Relaxed structures: I4/mcm Pt3Ge(112) on F-43m VFeSb(110)

1 cell of Pt3Ge(112) on 2 of VFeSb(110), with [11-1] along [001]; the film is strained by +4.0% and +2.8% in the plane and −3.1% along its normal. The learned potential PET-MAD placed the film on the substrate, for up to three pairs of terminations. DFT then relaxed up to 6 Å on each side of the interface, with the rest of the substrate held and the rest of the film rigid, and the same atoms of each slab alone.

The interface (22 Fe, 10 Ge, 30 Pt, 22 Sb and 22 V atoms), relaxed in r2SCAN+rVV10:
106
Lattice="0 5.7383 0 -8.1151 0 0 0 0 48" pbc="T T F"
Sb -4.058 2.68 6.676
Sb -0.001 2.68 6.676
Fe -6.086 4.205 7.102
Fe -2.029 4.205 7.102
V -4.059 5.588 7.1
V -0.002 5.588 7.1
V -6.086 2.849 8.801
V -2.029 2.849 8.801
Fe -4.059 1.352 8.881
Fe -0.002 1.352 8.881
Sb -6.088 5.712 9.013
Sb -2.03 5.712 9.013
Sb -4.059 2.826 10.901
Sb -0.002 2.826 10.901
Fe -6.089 4.268 11.014
Fe -2.031 4.268 11.014
V -4.057 5.696 10.997
V 0.001 5.696 10.997
Sb -6.086 0 12.977
Sb -2.029 0 12.977
Fe -4.058 1.435 12.977
Fe 0 1.435 12.977
V -6.086 2.869 12.977
V -2.029 2.869 12.977
V -4.058 0 15.006
V 0 0 15.006
Sb -4.058 2.869 15.006
Sb 0 2.869 15.006
Fe -6.086 4.304 15.006
Fe -2.029 4.304 15.006
Sb -6.086 0 17.035
Sb -2.029 0 17.035
Fe -4.058 1.435 17.035
Fe 0 1.435 17.035
V -6.086 2.869 17.035
V -2.029 2.869 17.035
V -4.058 0 19.063
V 0 0 19.063
Sb -4.058 2.869 19.063
Sb 0 2.869 19.063
Fe -6.086 4.304 19.063
Fe -2.029 4.304 19.063
Sb -6.086 0 21.092
Sb -2.029 0 21.092
Fe -4.058 1.435 21.092
Fe 0 1.435 21.092
V -6.086 2.869 21.092
V -2.029 2.869 21.092
Sb -8.113 2.863 23.135
Sb -4.06 2.863 23.135
Fe -6.086 4.307 23.103
Fe -2.029 4.304 23.111
V -8.104 5.734 23.1
V -4.068 5.734 23.1
Sb -2.029 0.086 25.063
Sb -6.086 5.732 25.121
Fe -8.093 1.438 25.185
Fe -4.08 1.438 25.185
V -6.087 2.847 25.191
V -2.029 2.958 25.184
Fe -2.029 4.352 27.02
Fe -6.087 4.327 27.118
V -3.981 5.636 27.109
V -0.076 5.635 27.11
Sb -8.081 2.804 27.242
Sb -4.092 2.805 27.242
Ge -6.085 0.138 28.797
Pt -2.029 2.971 29.08
Pt -3.96 1.106 29.371
Pt -0.094 1.109 29.374
Pt -7.62 4.082 29.661
Pt -4.553 4.08 29.662
Pt -2.029 5.375 30.629
Ge -6.088 2.473 30.737
Ge -2.028 2.867 31.429
Pt -6.085 0.023 31.476
Pt -3.667 1.224 32.259
Pt -0.389 1.225 32.258
Pt -3.987 4.115 32.308
Pt -0.069 4.117 32.308
Pt -6.088 2.5 33.18
Ge -2.027 5.438 33.385
Ge -6.082 5.711 33.912
Pt -2.026 2.9 34.114
Pt -7.976 1.236 34.977
Pt -4.198 1.234 34.977
Pt -7.644 4.113 34.975
Pt -4.531 4.094 34.975
Pt -2.039 5.301 35.837
Ge -6.09 2.512 36.118
Ge -2.022 2.765 36.538
Pt -6.084 5.735 36.924
Pt -3.949 4.057 37.626
Pt -0.105 4.059 37.626
Pt -3.608 1.236 37.668
Pt -0.444 1.232 37.671
Pt -6.084 2.498 38.528
Ge -2.029 5.294 38.583
Ge -6.081 5.726 39.391
Pt -2.025 2.871 39.464
Pt -7.712 4.115 40.337
Pt -4.451 4.116 40.338
Pt -7.99 1.269 40.368
Pt -4.175 1.272 40.366
Pt -2.025 5.447 40.866
Ge -6.081 2.514 41.34

The strained slab of I4/mcm Pt3Ge(112) alone (10 Ge and 30 Pt atoms), relaxed in r2SCAN+rVV10:
40
Lattice="0 5.7383 0 -8.1151 0 0 0 0 25.92" pbc="T T F"
Ge -6.088 5.685 6.635
Pt -2.03 2.786 7.095
Pt -8.001 1.217 7.572
Pt -4.175 1.218 7.573
Pt -7.732 4.086 7.604
Pt -4.444 4.086 7.605
Pt -2.031 5.346 8.423
Ge -6.088 2.495 8.576
Ge -2.031 2.943 9.391
Pt -6.088 5.712 9.419
Pt -3.605 1.249 10.26
Pt -0.456 1.25 10.259
Pt -3.969 4.166 10.307
Pt -0.092 4.167 10.306
Pt -6.09 2.496 11.047
Ge -2.03 5.45 11.382
Ge -6.085 5.737 11.853
Pt -2.029 2.912 12.088
Pt -7.647 4.125 12.949
Pt -4.533 4.106 12.949
Pt -7.979 1.248 12.951
Pt -4.201 1.246 12.951
Pt -2.042 5.313 13.811
Ge -6.093 2.523 14.092
Ge -2.025 2.777 14.512
Pt -6.087 0.008 14.898
Pt -3.611 1.248 15.643
Pt -0.447 1.243 15.645
Pt -3.952 4.069 15.6
Pt -0.108 4.07 15.6
Pt -6.087 2.509 16.502
Ge -2.032 5.306 16.557
Pt -2.027 2.882 17.438
Ge -6.084 5.737 17.365
Pt -7.992 1.281 18.342
Pt -4.177 1.284 18.34
Pt -7.715 4.127 18.311
Pt -4.454 4.128 18.312
Pt -2.028 5.458 18.84
Ge -6.084 2.526 19.314

The interface (22 Fe, 10 Ge, 30 Pt, 22 Sb and 22 V atoms), relaxed in r2SCAN+rVV10:
106
Lattice="0 5.7383 0 -8.1151 0 0 0 0 48" pbc="T T F"
Sb -4.058 2.68 6.51
Sb -0.001 2.68 6.51
Fe -6.086 4.205 6.936
Fe -2.029 4.205 6.936
V -4.059 5.588 6.934
V -0.002 5.588 6.934
V -6.086 2.849 8.635
V -2.029 2.849 8.635
Fe -4.059 1.352 8.715
Fe -0.002 1.352 8.715
Sb -6.088 5.712 8.847
Sb -2.03 5.712 8.847
Sb -4.059 2.826 10.735
Sb -0.002 2.826 10.735
Fe -6.089 4.268 10.848
Fe -2.031 4.268 10.848
V -4.057 5.696 10.831
V 0.001 5.696 10.831
Sb -6.086 0 12.811
Sb -2.029 0 12.811
Fe -4.058 1.435 12.811
Fe 0 1.435 12.811
V -6.086 2.869 12.811
V -2.029 2.869 12.811
V -4.058 0 14.84
V 0 0 14.84
Sb -4.058 2.869 14.84
Sb 0 2.869 14.84
Fe -6.086 4.304 14.84
Fe -2.029 4.304 14.84
Sb -6.086 0 16.869
Sb -2.029 0 16.869
Fe -4.058 1.435 16.869
Fe 0 1.435 16.869
V -6.086 2.869 16.869
V -2.029 2.869 16.869
V -4.058 0 18.897
V 0 0 18.897
Sb -4.058 2.869 18.897
Sb 0 2.869 18.897
Fe -6.086 4.304 18.897
Fe -2.029 4.304 18.897
Sb -6.086 0 20.926
Sb -2.029 0 20.926
Fe -4.058 1.435 20.926
Fe 0 1.435 20.926
V -6.086 2.869 20.926
V -2.029 2.869 20.926
V -8.092 0.002 22.944
Fe -6.09 4.313 22.942
V -4.054 5.736 22.929
Sb -4.069 2.87 22.961
Sb 0.001 2.871 22.961
Fe -2.035 4.301 22.955
Sb -2.013 0.045 24.926
Sb -6.036 0.008 24.955
Fe -8.074 1.432 24.994
Fe -4.028 1.456 25.001
V -6.114 2.864 25.028
V -2.043 2.911 25.003
V -8.084 5.581 26.871
Sb -4.074 2.886 27.035
Fe -6.148 4.326 26.979
Fe -2.069 4.446 27.023
V -3.995 5.721 26.956
Sb -0.114 2.761 27.096
Pt -1.268 0.685 28.664
Pt -3.857 1.286 29.045
Ge -5.752 5.354 28.992
Pt -7.262 3.475 29.378
Ge -2.466 4.163 29.374
Pt -7.267 0.958 30.277
Pt -1.302 2.606 30.89
Pt -4.267 5.033 30.915
Pt -5.086 2.441 31.085
Pt -1.419 5.47 31.235
Pt -6.906 4.334 31.954
Ge -3.146 1.293 32.111
Ge -6.855 1.013 32.66
Pt -2.86 3.752 32.886
Pt -0.376 2.576 33.642
Pt -4.912 5.484 33.676
Pt -5.353 2.634 33.78
Pt -0.655 5.448 33.792
Pt -2.846 1.375 34.571
Ge -6.897 4.165 34.852
Ge -2.829 3.911 35.273
Pt -6.891 0.97 35.551
Pt -4.725 2.635 36.414
Pt -0.947 2.636 36.414
Pt -4.393 5.496 36.412
Pt -1.28 5.515 36.412
Pt -6.802 4.268 37.261
Ge -2.848 1.359 37.52
Ge -6.587 1.017 38.05
Pt -2.772 3.846 38.179
Pt -0.145 2.631 38.931
Pt -0.589 5.466 38.927
Pt -4.791 5.463 39.256
Pt -5.318 2.769 39.536
Pt -2.738 1.422 39.911
Ge -3.075 3.82 40.621
Pt -6.931 0.727 40.705
Ge -7.153 4.048 40.74
Pt -1.336 5.315 41.425
Pt -0.805 2.51 41.511

The strained slab of I4/mcm Pt3Ge(112) alone (10 Ge and 30 Pt atoms), relaxed in r2SCAN+rVV10:
40
Lattice="0 5.7383 0 -8.1151 0 0 0 0 25.92" pbc="T T F"
Pt -0.152 3.221 6.637
Pt -0.645 0.389 6.658
Ge -2.442 4.454 7.12
Pt -2.671 2.074 7.287
Ge -6.441 4.547 7.545
Pt -6.442 1.262 7.667
Pt -4.108 0.021 8.45
Pt -4.763 3.076 8.746
Pt -0.623 2.431 9.083
Pt -1.32 5.358 9.12
Pt -6.981 4.361 9.945
Ge -2.813 1.491 9.958
Ge -6.799 1.126 10.109
Pt -2.876 3.867 10.716
Pt -5.317 2.641 11.5
Pt -4.955 5.577 11.472
Pt -0.256 2.452 11.696
Pt -0.698 5.401 11.703
Pt -2.797 1.4 12.43
Ge -6.848 4.19 12.712
Ge -2.78 3.937 13.132
Pt -6.842 0.996 13.41
Pt -4.676 2.66 14.273
Pt -0.898 2.662 14.273
Pt -4.345 5.521 14.271
Pt -1.231 5.54 14.271
Pt -6.753 4.293 15.12
Ge -2.799 1.385 15.379
Ge -6.538 1.043 15.909
Pt -2.723 3.871 16.038
Pt -0.096 2.656 16.791
Pt -0.54 5.492 16.786
Pt -4.742 5.488 17.116
Pt -5.269 2.795 17.395
Pt -2.689 1.447 17.771
Ge -3.026 3.845 18.48
Pt -6.882 0.752 18.564
Ge -7.104 4.073 18.599
Pt -1.287 5.34 19.285
Pt -0.756 2.536 19.37

The interface (22 Fe, 10 Ge, 30 Pt, 22 Sb and 22 V atoms), relaxed in r2SCAN+rVV10:
106
Lattice="0 5.7383 0 -8.1151 0 0 0 0 48" pbc="T T F"
Sb -4.058 2.68 6.809
Sb -0.001 2.68 6.809
Fe -6.086 4.205 7.235
Fe -2.029 4.205 7.235
V -4.059 5.588 7.233
V -0.002 5.588 7.233
V -6.086 2.849 8.934
V -2.029 2.849 8.934
Fe -4.059 1.352 9.013
Fe -0.002 1.352 9.013
Sb -6.088 5.712 9.145
Sb -2.03 5.712 9.145
Sb -4.059 2.826 11.034
Sb -0.002 2.826 11.034
Fe -6.089 4.268 11.147
Fe -2.031 4.268 11.147
V -4.057 5.696 11.13
V 0.001 5.696 11.13
Sb -6.086 0 13.11
Sb -2.029 0 13.11
Fe -4.058 1.435 13.11
Fe 0 1.435 13.11
V -6.086 2.869 13.11
V -2.029 2.869 13.11
V -4.058 0 15.138
V 0 0 15.138
Sb -4.058 2.869 15.138
Sb 0 2.869 15.138
Fe -6.086 4.304 15.138
Fe -2.029 4.304 15.138
Sb -6.086 0 17.167
Sb -2.029 0 17.167
Fe -4.058 1.435 17.167
Fe 0 1.435 17.167
V -6.086 2.869 17.167
V -2.029 2.869 17.167
V -4.058 0 19.196
V 0 0 19.196
Sb -4.058 2.869 19.196
Sb 0 2.869 19.196
Fe -6.086 4.304 19.196
Fe -2.029 4.304 19.196
Sb -6.086 0 21.225
Sb -2.029 0 21.225
Fe -4.058 1.435 21.225
Fe 0 1.435 21.225
V -6.086 2.869 21.225
V -2.029 2.869 21.225
Fe -6.087 4.304 23.232
Fe -2.029 4.3 23.218
V -8.107 5.724 23.217
V -4.066 5.725 23.217
Sb -8.111 2.855 23.283
Sb -4.062 2.855 23.283
Sb -2.029 0.076 25.164
Sb -6.086 5.737 25.227
V -2.028 2.894 25.317
Fe -8.085 1.44 25.356
Fe -4.088 1.439 25.355
V -6.087 2.841 25.37
Fe -2.028 4.32 27.067
V -8.114 5.633 27.192
V -4.059 5.634 27.192
Fe -6.086 4.361 27.268
Sb -8.108 2.826 27.462
Sb -4.064 2.827 27.46
Ge -2.028 5.71 28.882
Ge -6.087 0.109 29.032
Pt -2.027 3.203 29.509
Pt -4.018 1.215 29.657
Pt -0.04 1.212 29.663
Pt -7.559 4.075 30.031
Pt -4.61 4.082 30.028
Ge -6.08 2.505 31.163
Pt -2.034 5.513 31.249
Pt -6.093 0.104 31.778
Ge -2.031 2.932 31.862
Pt -3.744 1.37 32.669
Pt -0.323 1.368 32.672
Pt -4.028 4.234 32.707
Pt -0.039 4.235 32.708
Pt -6.093 2.648 33.618
Ge -2.034 5.606 33.832
Ge -6.081 0.121 34.252
Pt -2.028 3.062 34.53
Pt -7.978 1.398 35.393
Pt -4.2 1.396 35.393
Pt -7.646 4.275 35.391
Pt -4.532 4.256 35.391
Pt -2.041 5.463 36.253
Ge -6.094 2.642 36.553
Ge -2.028 2.955 36.961
Pt -6.088 0.175 37.393
Pt -3.977 4.23 38.029
Pt -0.084 4.232 38.028
Pt -3.629 1.41 38.051
Pt -0.432 1.407 38.052
Ge -2.032 5.487 38.939
Pt -6.089 2.669 39.019
Pt -2.029 3.06 39.836
Ge -6.088 0.2 39.934
Pt -8.08 1.421 40.685
Pt -4.096 1.422 40.684
Pt -7.724 4.236 40.661
Pt -4.449 4.239 40.662
Pt -2.029 5.527 41.224

The strained slab of I4/mcm Pt3Ge(112) alone (10 Ge and 30 Pt atoms), relaxed in r2SCAN+rVV10:
40
Lattice="0 5.7383 0 -8.1151 0 0 0 0 25.6" pbc="T T F"
Ge -2.031 0.818 6.536
Ge -6.089 0.087 6.834
Pt -2.032 3.135 7.253
Pt -8.014 1.327 7.826
Pt -4.165 1.327 7.826
Pt -7.72 4.244 7.878
Pt -4.458 4.245 7.878
Ge -6.089 2.69 8.84
Pt -2.032 5.513 8.826
Pt -6.09 0.155 9.626
Ge -2.03 3.035 9.613
Pt -3.639 1.411 10.541
Pt -0.424 1.41 10.543
Pt -3.977 4.301 10.588
Pt -0.085 4.302 10.588
Pt -6.09 2.628 11.323
Ge -2.033 5.596 11.666
Ge -6.08 0.112 12.087
Pt -2.027 3.052 12.365
Pt -7.976 1.388 13.227
Pt -4.198 1.387 13.227
Pt -4.531 4.246 13.226
Pt -7.644 4.265 13.226
Pt -2.039 5.454 14.087
Ge -6.092 2.633 14.387
Ge -2.027 2.945 14.795
Pt -6.086 0.165 15.228
Pt -3.627 1.4 15.886
Pt -0.431 1.398 15.886
Pt -3.976 4.22 15.863
Pt -0.083 4.222 15.862
Ge -2.03 5.477 16.773
Pt -6.088 2.66 16.853
Pt -2.027 3.051 17.67
Ge -6.086 0.19 17.769
Pt -8.078 1.411 18.519
Pt -4.095 1.412 18.518
Pt -7.723 4.227 18.496
Pt -4.447 4.229 18.497
Pt -2.028 5.518 19.058
